Relaxed point defects in V2C (P-3m1)

Each is one defect in a periodic cell, named by the atoms that it adds and removes. Nearby atoms may have rearranged, and its site needn't be the most stable one. Unless it was free, the lattice is the bulk crystal's, which may come from another functional.

Zn in place of one V atom (C24V47Zn), relaxed in r2SCAN:
72
Lattice="8.6306 4.9829 0 -8.6306 4.9829 0 28.7688 0 9.0043" pbc="T T T"
C 4.326 2.497 0.004
C -5.768 4.994 0.005
C -2.881 4.99 0.004
C 0.004 4.965 0.005
C 2.888 4.989 0.003
C 5.774 4.996 0.005
C -1.436 7.468 0.004
C 1.441 7.467 0.003
C 4.311 7.481 0.003
V 2.851 1.674 1.133
V -1.43 4.123 1.133
V 1.439 4.121 1.132
V 4.329 4.161 1.146
V 7.22 4.175 1.133
V 10.044 4.173 1.132
V 0.004 6.634 1.146
V 2.88 6.646 1.15
V 5.787 6.66 1.132
V 4.308 9.143 1.146
V 5.757 1.663 1.153
Zn 8.634 6.646 1.311
V 10.075 0.838 3.352
V 5.753 3.317 3.358
V 8.632 3.326 3.357
V 11.514 3.319 3.352
V 14.391 3.325 3.357
V 4.313 5.815 3.352
V 7.173 5.805 3.382
V 10.093 5.8 3.382
V 12.958 5.815 3.359
V 15.822 5.822 3.359
V 8.637 8.332 3.382
V 11.51 8.304 3.357
C 10.072 2.492 4.497
C 12.948 2.495 4.497
C 15.826 2.496 4.511
C 18.706 2.492 4.511
C 8.632 4.983 4.511
C 11.516 4.982 4.506
C 14.388 4.987 4.503
C 17.266 4.991 4.506
C 20.144 4.985 4.497
C 23.013 4.983 4.505
C 12.951 7.475 4.503
C 15.825 7.475 4.503
V 20.142 1.659 5.646
V 12.949 4.154 5.648
V 15.829 4.157 5.646
V 18.71 4.153 5.649
V 21.581 4.155 5.648
V 24.454 4.156 5.646
V 14.388 6.646 5.648
V 17.265 6.645 5.648
V 20.142 6.646 5.63
V 23.017 6.652 5.648
V 18.699 9.133 5.649
V 17.265 1.663 5.657
V 20.14 3.289 7.839
V 25.866 3.343 7.839
V 23.049 8.323 7.839
V 24.471 0.843 7.865
V 23.002 3.331 7.865
V 28.773 3.295 7.872
V 18.727 5.831 7.872
V 21.554 5.829 7.872
V 24.443 5.823 7.866
V 27.334 5.799 7.866
V 30.212 5.798 7.865
V 25.909 8.315 7.866
C 27.283 2.524 8.952
C 30.263 2.522 8.953
C 20.14 4.925 8.952
